Relaxed point defects in Se3Mg4Br2 (Fdd2)

Each is one defect in a periodic cell, named by the atoms that it adds and removes. Nearby atoms may have rearranged, and its site needn't be the most stable one. Unless it was free, the lattice is the bulk crystal's, which may come from another functional.

Li in place of one Mg atom (Br36LiMg71Se54, charge +1), relaxed in r2SCAN+rVV10:
162
Lattice="0 0 11.5439 -10.0054 0 5.7719 0 -31.6023 5.7719" pbc="T T T"
Se -1.086 -3.178 1.925
Se -3.326 -0.034 1.928
Br -0.547 -9.582 2.87
Br -2.176 -6.246 3.846
Se -4.407 -3.196 3.844
Mg -2.203 -1.608 3.832
Mg -1.675 -20.502 4.81
Se -1.667 -15.794 4.805
Mg -1.661 -11.08 4.796
Br -3.881 -9.583 4.794
Br -5.528 -6.246 5.757
Mg -3.301 -4.795 5.755
Se -7.752 -3.176 5.761
Se -1.072 -3.128 5.761
Mg -5.507 -1.66 5.764
Se -3.3 -0.012 5.771
Br -2.794 -22.004 6.732
Mg -5.013 -20.51 6.736
Se -0.559 -18.943 6.734
Mg -2.781 -17.363 6.732
Se -5.003 -15.793 6.729
Mg -0.553 -14.221 6.726
Se -2.775 -12.645 6.723
Mg -4.997 -11.079 6.72
Br -7.218 -9.582 6.718
Br -0.546 -9.584 6.718
Mg -1.174 -30.033 7.579
Mg -3.353 -26.852 7.684
Br -8.865 -6.239 7.679
Br -2.181 -6.243 7.668
Mg -6.645 -4.79 7.675
Se -4.409 -3.197 7.677
Mg -8.882 -1.642 7.696
Mg -2.202 -1.609 7.697
Se -6.636 -0.057 7.727
Br -1.252 -25.27 7.824
Se -6.11 -12.644 8.647
Mg -8.332 -11.079 8.644
Mg -1.661 -11.08 8.644
Br -3.881 -9.581 8.642
Br -6.124 -22.02 8.667
Mg -8.338 -20.506 8.662
Mg -1.672 -20.505 8.655
Se -3.896 -18.943 8.656
Mg -6.116 -17.362 8.654
Se -8.337 -15.794 8.653
Se -1.667 -15.796 8.652
Mg -3.889 -14.221 8.65
Mg -4.413 -30.051 9.602
Se -2.145 -28.438 9.588
Br -4.449 -25.415 9.635
Br -5.525 -6.242 9.602
Mg -9.968 -4.777 9.605
Mg -3.292 -4.806 9.602
Se -7.754 -3.174 9.611
Se -1.088 -3.18 9.595
Mg -5.496 -1.692 9.6
Se -3.33 -0.041 9.609
Mg -6.652 -26.816 9.746
Mg -0.201 -26.632 9.748
Br -9.459 -22.005 10.592
Br -2.793 -21.997 10.582
Mg -5.009 -20.498 10.582
Se -7.23 -18.941 10.581
Se -0.558 -18.944 10.582
Mg -9.451 -17.362 10.579
Mg -2.781 -17.362 10.579
Se -5.003 -15.793 10.576
Mg -7.224 -14.221 10.574
Mg -0.553 -14.221 10.574
Se -9.445 -12.645 10.571
Se -2.775 -12.644 10.57
Mg -4.997 -11.079 10.568
Br -7.218 -9.581 10.567
Br -0.546 -9.583 10.566
Mg -7.6 -30.297 11.544
Mg -1.112 -30.035 11.549
Br -2.178 -6.252 11.53
Br -8.866 -6.235 11.529
Mg -6.643 -4.79 11.529
Se -4.405 -3.199 11.535
Mg -8.878 -1.625 11.531
Mg -2.193 -1.641 11.535
Se -6.611 -0.106 11.544
Se -5.477 -28.505 11.563
Mg -3.362 -26.871 11.575
Li -9.963 -25.982 11.609
Br -7.574 -25.195 11.558
Br -1.248 -25.235 11.606
Br -6.103 -21.976 12.526
Mg -8.338 -20.5 12.511
Mg -1.673 -20.5 12.507
Se -3.892 -18.934 12.505
Mg -6.115 -17.361 12.503
Se -8.338 -15.794 12.501
Se -1.665 -15.793 12.501
Mg -3.888 -14.222 12.498
Se -6.11 -12.645 12.495
Mg -8.331 -11.08 12.492
Mg -1.661 -11.079 12.492
Br -3.882 -9.581 12.49
Se -9.008 -28.331 12.753
Mg -6.667 -26.826 13.376
Mg -4.413 -30.048 13.5
Se -2.16 -28.445 13.524
Mg -0.186 -26.666 13.451
Br -4.46 -25.411 13.514
Br -5.527 -6.242 13.454
Mg -9.97 -4.777 13.452
Mg -3.292 -4.808 13.458
Se -7.756 -3.172 13.453
Mg -5.496 -1.691 13.474
Br -9.451 -22.007 14.439
Br -2.794 -21.992 14.429
Mg -5.006 -20.491 14.438
Se -7.23 -18.937 14.433
Se -0.557 -18.943 14.43
Mg -9.451 -17.362 14.428
Mg -2.78 -17.361 14.427
Se -5.003 -15.792 14.425
Mg -7.224 -14.221 14.423
Mg -0.553 -14.221 14.422
Se -9.445 -12.645 14.419
Se -2.775 -12.645 14.418
Mg -4.997 -11.08 14.416
Br -7.217 -9.583 14.414
Se -9.956 -31.529 15.341
Se -5.71 -28.479 15.333
Br -7.895 -25.474 15.346
Mg -3.361 -26.846 15.443
Br -1.232 -25.294 15.365
Br -8.864 -6.238 15.379
Mg -6.645 -4.788 15.381
Mg -8.882 -1.644 15.377
Se -6.63 -0.063 15.363
Mg -7.697 -30.183 15.516
Mg -1.173 -30.035 15.499
Se -8.338 -15.794 16.35
Mg -3.889 -14.221 16.346
Se -6.11 -12.644 16.343
Mg -8.332 -11.079 16.34
Br -6.127 -22.015 16.356
Mg -8.34 -20.503 16.357
Se -3.896 -18.939 16.356
Mg -6.116 -17.361 16.353
Mg -4.493 -30.052 17.314
Se -2.448 -28.497 17.316
Se -8.94 -28.434 17.341
Mg -6.731 -26.895 17.337
Br -4.572 -25.407 17.347
Mg -9.973 -4.777 17.3
Se -9.993 -0.069 17.31
Br -9.454 -22.01 18.287
Se -7.229 -18.944 18.279
Mg -9.45 -17.364 18.276
Mg -7.224 -14.221 18.27
Se -9.445 -12.644 18.266
Mg -7.691 -30.194 19.121
Se -9.954 -31.535 19.284
Se -5.702 -28.484 19.325
Br -7.89 -25.47 19.339
Se -8.938 -28.376 21.839

Li in place of one Mg atom (Br84LiMg167Se126, charge -1), relaxed in r2SCAN+rVV10:
378
Lattice="10.0054 0 -13.4678 -10.0054 0 -13.4678 10.0054 31.6023 0" pbc="T T T"
Mg 3.89 14.224 -25.973
Mg 6.115 17.376 -25.975
Se 1.13 3.132 -24.983
Se 8.896 28.454 -25.015
Se 5.002 15.803 -24.05
Se 7.226 18.952 -24.052
Mg 5.003 20.537 -24.053
Mg 5.002 11.066 -24.049
Se 2.779 12.654 -24.05
Mg 2.211 1.605 -23.113
Mg -0.006 4.753 -23.143
Br 2.229 6.234 -23.075
Br 7.784 25.388 -23.086
Mg 10.006 26.885 -23.092
Mg 7.785 30.047 -23.09
Se 9.998 31.598 -23.086
Br 3.89 9.589 -22.121
Mg 1.666 11.064 -22.126
Se 6.114 12.654 -22.125
Mg 3.89 14.225 -22.126
Se 1.667 15.803 -22.127
Se 8.338 15.803 -22.126
Mg 6.115 17.376 -22.127
Se 3.891 18.952 -22.129
Mg 8.339 20.537 -22.129
Br 6.116 22.018 -22.127
Se -3.336 0.005 -21.157
Se 3.332 0.011 -21.174
Mg -1.107 1.588 -21.17
Se 1.109 3.161 -21.156
Mg 3.332 4.734 -21.171
Br 5.56 6.226 -21.156
Br 4.45 25.391 -21.161
Br 11.12 25.389 -21.165
Mg 6.672 26.887 -21.164
Se 8.894 28.457 -21.163
Mg 11.116 30.048 -21.173
Br -1.109 6.221 -21.149
Br 0.555 9.588 -20.198
Br 7.224 9.588 -20.198
Mg 5.002 11.066 -20.2
Se 2.779 12.653 -20.202
Mg 0.555 14.224 -20.203
Mg 7.226 14.225 -20.202
Se 5.002 15.803 -20.203
Mg 2.78 17.376 -20.204
Mg 9.45 17.376 -20.203
Se 7.226 18.952 -20.204
Mg 5.003 20.537 -20.205
Br 2.781 22.018 -20.203
Br 9.451 22.018 -20.203
Se 0.001 0.006 -19.24
Mg -4.449 1.59 -19.233
Mg 2.223 1.592 -19.248
Se -2.222 3.154 -19.236
Se 4.447 3.156 -19.243
Mg 0.002 4.735 -19.244
Mg 6.676 4.739 -19.23
Br 2.226 6.227 -19.233
Br 7.785 25.39 -19.237
Mg 3.337 26.887 -19.239
Mg 10.008 26.888 -19.244
Se 5.56 28.46 -19.238
Se 12.231 28.461 -19.246
Mg 7.783 30.045 -19.241
Mg 14.453 30.05 -19.249
Br -2.781 9.587 -18.274
Br 3.889 9.588 -18.274
Mg 1.668 11.066 -18.277
Mg 8.336 11.064 -18.274
Se -0.556 12.653 -18.277
Se 6.114 12.655 -18.278
Mg 3.891 14.225 -18.278
Mg 10.561 14.224 -18.276
Se 1.667 15.803 -18.279
Se 8.338 15.803 -18.278
Mg -0.556 17.376 -18.279
Mg 6.115 17.376 -18.279
Se 3.891 18.952 -18.28
Se 10.562 18.952 -18.28
Mg 1.668 20.537 -18.28
Mg 8.339 20.537 -18.281
Br 6.117 22.018 -18.279
Br 12.787 22.018 -18.279
Se -3.33 0.006 -17.313
Se 3.338 0.009 -17.321
Mg -1.109 1.587 -17.316
Mg 5.565 1.589 -17.312
Se 7.778 3.145 -17.326
Se -5.547 3.16 -17.314
Se 1.112 3.156 -17.314
Mg -3.338 4.733 -17.314
Mg 3.341 4.736 -17.313
Br -1.111 6.224 -17.312
Br 5.55 6.221 -17.314
Br 4.451 25.388 -17.316
Br 11.123 25.393 -17.319
Mg 6.673 26.886 -17.316
Mg 13.345 26.889 -17.322
Se 2.225 28.456 -17.316
Se 8.898 28.462 -17.318
Se 15.565 28.459 -17.324
Mg 4.446 30.048 -17.311
Mg 11.123 30.047 -17.32
Br 0.554 9.588 -16.35
Br 7.22 9.592 -16.351
Mg -1.668 11.065 -16.352
Mg 5.003 11.066 -16.352
Se 2.78 12.654 -16.353
Se 9.449 12.653 -16.353
Mg 0.556 14.225 -16.354
Mg 7.226 14.224 -16.353
Se -1.667 15.802 -16.354
Se 5.003 15.803 -16.355
Se 11.673 15.803 -16.354
Mg 2.78 17.376 -16.355
Mg 9.45 17.376 -16.355
Se 0.556 18.951 -16.356
Se 7.227 18.952 -16.356
Mg 5.003 20.537 -16.356
Mg 11.674 20.537 -16.357
Br 2.782 22.018 -16.355
Br 9.452 22.018 -16.355
Se 0.007 0.007 -15.394
Mg -4.453 1.587 -15.391
Mg 2.235 1.592 -15.393
Mg 8.91 1.627 -15.366
Se -2.216 3.153 -15.389
Se 4.444 3.163 -15.399
Mg 0.002 4.735 -15.391
Mg -6.713 4.752 -15.357
Mg 6.726 4.753 -15.369
Br -4.437 6.22 -15.397
Br 2.22 6.228 -15.386
Br 8.873 6.243 -15.43
Br 1.116 25.386 -15.394
Br 7.791 25.39 -15.392
Br 14.456 25.391 -15.395
Mg 3.338 26.884 -15.392
Mg 10.012 26.889 -15.395
Mg 16.68 26.887 -15.396
Se 5.565 28.456 -15.393
Se 12.235 28.463 -15.396
Mg 7.786 30.045 -15.392
Mg 1.113 30.05 -15.393
Mg 14.462 30.05 -15.394
Se 3.343 31.597 -15.386
Se 16.679 31.599 -15.402
Br -2.781 9.589 -14.425
Br 3.889 9.589 -14.426
Br 10.56 9.586 -14.425
Mg -5.005 11.064 -14.427
Mg 1.668 11.066 -14.428
Mg 8.339 11.058 -14.428
Se -0.556 12.654 -14.429
Se 6.115 12.654 -14.428
Se 12.784 12.652 -14.428
Mg -2.78 14.225 -14.429
Mg 3.892 14.224 -14.43
Mg 10.561 14.223 -14.429
Se 1.668 15.802 -14.43
Se 8.338 15.803 -14.431
Mg -0.555 17.376 -14.431
Mg 6.115 17.376 -14.431
Mg 12.785 17.376 -14.431
Se -2.779 18.952 -14.432
Se 3.892 18.952 -14.432
Se 10.562 18.952 -14.432
Mg 1.669 20.537 -14.432
Mg 8.339 20.537 -14.433
Mg 15.009 20.537 -14.432
Br -0.553 22.018 -14.431
Br 6.117 22.018 -14.431
Br 12.787 22.018 -14.431
Se -3.326 0.004 -13.469
Se 3.346 0.015 -13.469
Mg -7.81 1.626 -13.467
Mg -1.107 1.584 -13.468
Mg 5.589 1.606 -13.468
Se -5.544 3.144 -13.467
Se 7.75 3.132 -13.467
Se 1.115 3.158 -13.467
Mg -3.345 4.738 -13.467
Mg 3.349 4.736 -13.466
Li 10.007 4.84 -13.471
Br -7.733 6.243 -13.467
Br -1.112 6.223 -13.464
Br 5.55 6.235 -13.464
Br 4.453 25.385 -13.469
Br 11.126 25.393 -13.469
Br 17.789 25.385 -13.469
Mg 0.001 26.883 -13.471
Mg 6.675 26.885 -13.471
Mg 13.348 26.889 -13.47
Se 2.225 28.453 -13.471
Se 8.902 28.462 -13.47
Se 15.568 28.459 -13.47
Mg 4.448 30.044 -13.469
Mg 11.129 30.05 -13.469
Mg 17.79 30.051 -13.469
Se 0.001 31.596 -13.469
Br -6.112 9.593 -12.499
Br 0.554 9.589 -12.502
Br 7.223 9.589 -12.503
Mg -1.668 11.066 -12.504
Mg 5.005 11.064 -12.504
Mg 11.672 11.059 -12.506
Se -3.89 12.655 -12.506
Se 2.78 12.653 -12.505
Se 9.449 12.651 -12.505
Mg 0.557 14.225 -12.505
Mg 7.227 14.223 -12.505
Se -1.667 15.803 -12.506
Se 5.003 15.802 -12.506
Se 11.673 15.802 -12.507
Mg 2.78 17.376 -12.507
Mg 9.45 17.376 -12.507
Se 0.557 18.952 -12.508
Se 7.227 18.952 -12.508
Se 13.897 18.952 -12.509
Mg -1.667 20.537 -12.508
Mg 5.004 20.537 -12.508
Mg 11.674 20.537 -12.509
Br 2.782 22.018 -12.507
Br 9.452 22.018 -12.507
Br 16.122 22.018 -12.507
Mg 8.911 1.628 -11.569
Mg -6.714 4.752 -11.577
Mg 6.726 4.753 -11.563
Se 3.343 31.597 -11.552
Se 0.007 0.007 -11.544
Se 6.674 -0.003 -11.535
Mg -4.453 1.587 -11.545
Mg 2.235 1.592 -11.542
Se -2.216 3.153 -11.545
Se 4.444 3.163 -11.535
Mg 0.002 4.735 -11.541
Br -4.438 6.22 -11.533
Br 2.22 6.228 -11.542
Br 8.869 6.246 -11.496
Br 1.116 25.386 -11.545
Br 7.791 25.39 -11.546
Br 14.456 25.391 -11.543
Mg 3.338 26.884 -11.549
Mg 10.012 26.889 -11.546
Mg 16.68 26.887 -11.546
Se 5.564 28.456 -11.548
Se 12.234 28.463 -11.545
Mg 7.786 30.045 -11.547
Mg 1.113 30.05 -11.546
Mg 14.462 30.05 -11.545
Br -2.781 9.588 -10.578
Br 3.89 9.587 -10.578
Br 10.562 9.589 -10.578
Mg 1.668 11.065 -10.58
Mg 8.339 11.059 -10.582
Se -0.555 12.654 -10.581
Se 6.115 12.652 -10.58
Mg -2.78 14.225 -10.582
Mg 3.892 14.224 -10.581
Mg 10.561 14.223 -10.583
Se 1.668 15.803 -10.582
Se 8.338 15.802 -10.582
Mg -0.555 17.377 -10.583
Mg 6.115 17.376 -10.583
Mg 12.785 17.376 -10.584
Se 3.892 18.952 -10.584
Se 10.562 18.952 -10.584
Mg 1.668 20.537 -10.585
Mg 8.339 20.537 -10.585
Br -0.554 22.018 -10.583
Br 6.117 22.018 -10.583
Br 12.787 22.018 -10.583
Se -3.33 0.007 -9.624
Se 3.338 0.008 -9.616
Mg -1.109 1.588 -9.619
Mg 5.565 1.589 -9.623
Se 7.778 3.145 -9.608
Se -5.548 3.161 -9.621
Se 1.112 3.156 -9.62
Mg -3.339 4.734 -9.619
Mg 3.341 4.735 -9.619
Br -1.112 6.224 -9.616
Br 5.548 6.221 -9.613
Br 4.451 25.388 -9.622
Br 11.123 25.393 -9.619
Mg 6.673 26.887 -9.625
Mg 13.345 26.889 -9.62
Se 2.225 28.456 -9.625
Se 8.898 28.462 -9.623
Se 15.565 28.459 -9.617
Mg 4.446 30.048 -9.628
Mg 11.123 30.047 -9.619
Br 0.554 9.588 -8.653
Br 7.224 9.587 -8.653
Mg -1.668 11.066 -8.656
Mg 5.003 11.064 -8.656
Se 2.779 12.652 -8.656
Se 9.449 12.652 -8.657
Mg 0.556 14.225 -8.657
Mg 7.226 14.224 -8.657
Se 5.003 15.802 -8.658
Mg 2.78 17.376 -8.659
Mg 9.45 17.376 -8.659
Se 0.556 18.952 -8.66
Se 7.227 18.952 -8.66
Mg 5.004 20.537 -8.661
Mg 11.674 20.537 -8.661
Br 2.781 22.018 -8.659
Br 9.452 22.018 -8.659
Se 0.001 0.006 -7.697
Mg -4.449 1.591 -7.702
Mg 2.224 1.591 -7.687
Se -2.222 3.154 -7.697
Se 4.447 3.155 -7.691
Mg 0.002 4.735 -7.688
Mg 6.676 4.739 -7.702
Br 2.226 6.227 -7.695
Br 7.785 25.39 -7.701
Mg 3.337 26.887 -7.703
Mg 10.008 26.888 -7.697
Se 5.56 28.46 -7.703
Se 12.231 28.461 -7.695
Mg 7.783 30.045 -7.697
Mg 14.453 30.05 -7.69
Br 3.889 9.587 -6.729
Mg 1.666 11.065 -6.73
Mg 8.337 11.064 -6.733
Se -0.557 12.653 -6.733
Se 6.114 12.652 -6.732
Mg 3.89 14.224 -6.732
Se 1.668 15.802 -6.734
Se 8.337 15.802 -6.734
Mg 6.115 17.376 -6.735
Se 3.892 18.952 -6.736
Se 10.562 18.952 -6.736
Mg 1.668 20.537 -6.737
Mg 8.339 20.537 -6.736
Br 6.117 22.018 -6.735
Se -3.336 0.005 -5.78
Se 3.332 0.011 -5.763
Mg -1.107 1.588 -5.765
Se 1.109 3.161 -5.779
Mg 3.333 4.734 -5.762
Br -1.109 6.22 -5.779
Br 5.56 6.226 -5.773
Br 4.45 25.391 -5.777
Br 11.12 25.389 -5.773
Mg 6.672 26.887 -5.777
Se 8.894 28.457 -5.778
Mg 11.116 30.048 -5.766
Br 0.553 9.588 -4.806
Mg 5.001 11.064 -4.806
Se 2.778 12.652 -4.807
Mg 7.225 14.224 -4.81
Se 5.002 15.802 -4.81
Mg 2.78 17.376 -4.811
Se 7.227 18.952 -4.812
Mg 5.003 20.537 -4.813
Br 9.452 22.018 -4.811
Br 2.23 6.233 -3.855
Br 7.783 25.388 -3.852
Se 9.998 31.598 -3.852
Mg 2.211 1.605 -3.823
Mg -0.005 4.752 -3.791
Mg 10.006 26.885 -3.849
Mg 7.785 30.047 -3.849
Br 3.89 9.588 -2.881
Mg 1.665 11.06 -2.88
Se 6.114 12.653 -2.884
Mg 3.89 14.224 -2.885
Mg 6.115 17.376 -2.887
Se 3.891 18.952 -2.889
Mg 8.339 20.537 -2.888
Br 6.116 22.018 -2.887
Se 1.13 3.131 -1.952
Se 8.896 28.454 -1.926
Se 5.002 15.803 -0.963
